Relaxed structures from a DFT study of gaseous MoOS; name: oxosulfidomolybdenum

They can include metastable forms and fragments. An ion may have rearranged or come apart. Learned potentials proposed many of the starting structures.

The neutral form of MoOS (1 Mo, 1 O and 1 S atoms, triplet), relaxed in ωB97X-D3(BJ):
3
pbc="F F F"
Mo -0.488 0.276 -0.385
O -0.712 -1.363 -0.202
S 1.199 1.087 0.587

The cation of MoOS (1 Mo, 1 O and 1 S atoms, charge +1, doublet), relaxed in ωB97X-D3(BJ):
3
pbc="F F F"
Mo -0.506 0.379 -0.403
O -0.706 -1.228 -0.227
S 1.213 0.849 0.63

The anion of MoOS (1 Mo, 1 O and 1 S atoms, charge -1, quartet), relaxed in ωB97X-D3(BJ):
3
pbc="F F F"
Mo -0.447 0.086 0.292
O -0.241 1.684 -0.277
S 0.688 -1.77 -0.015
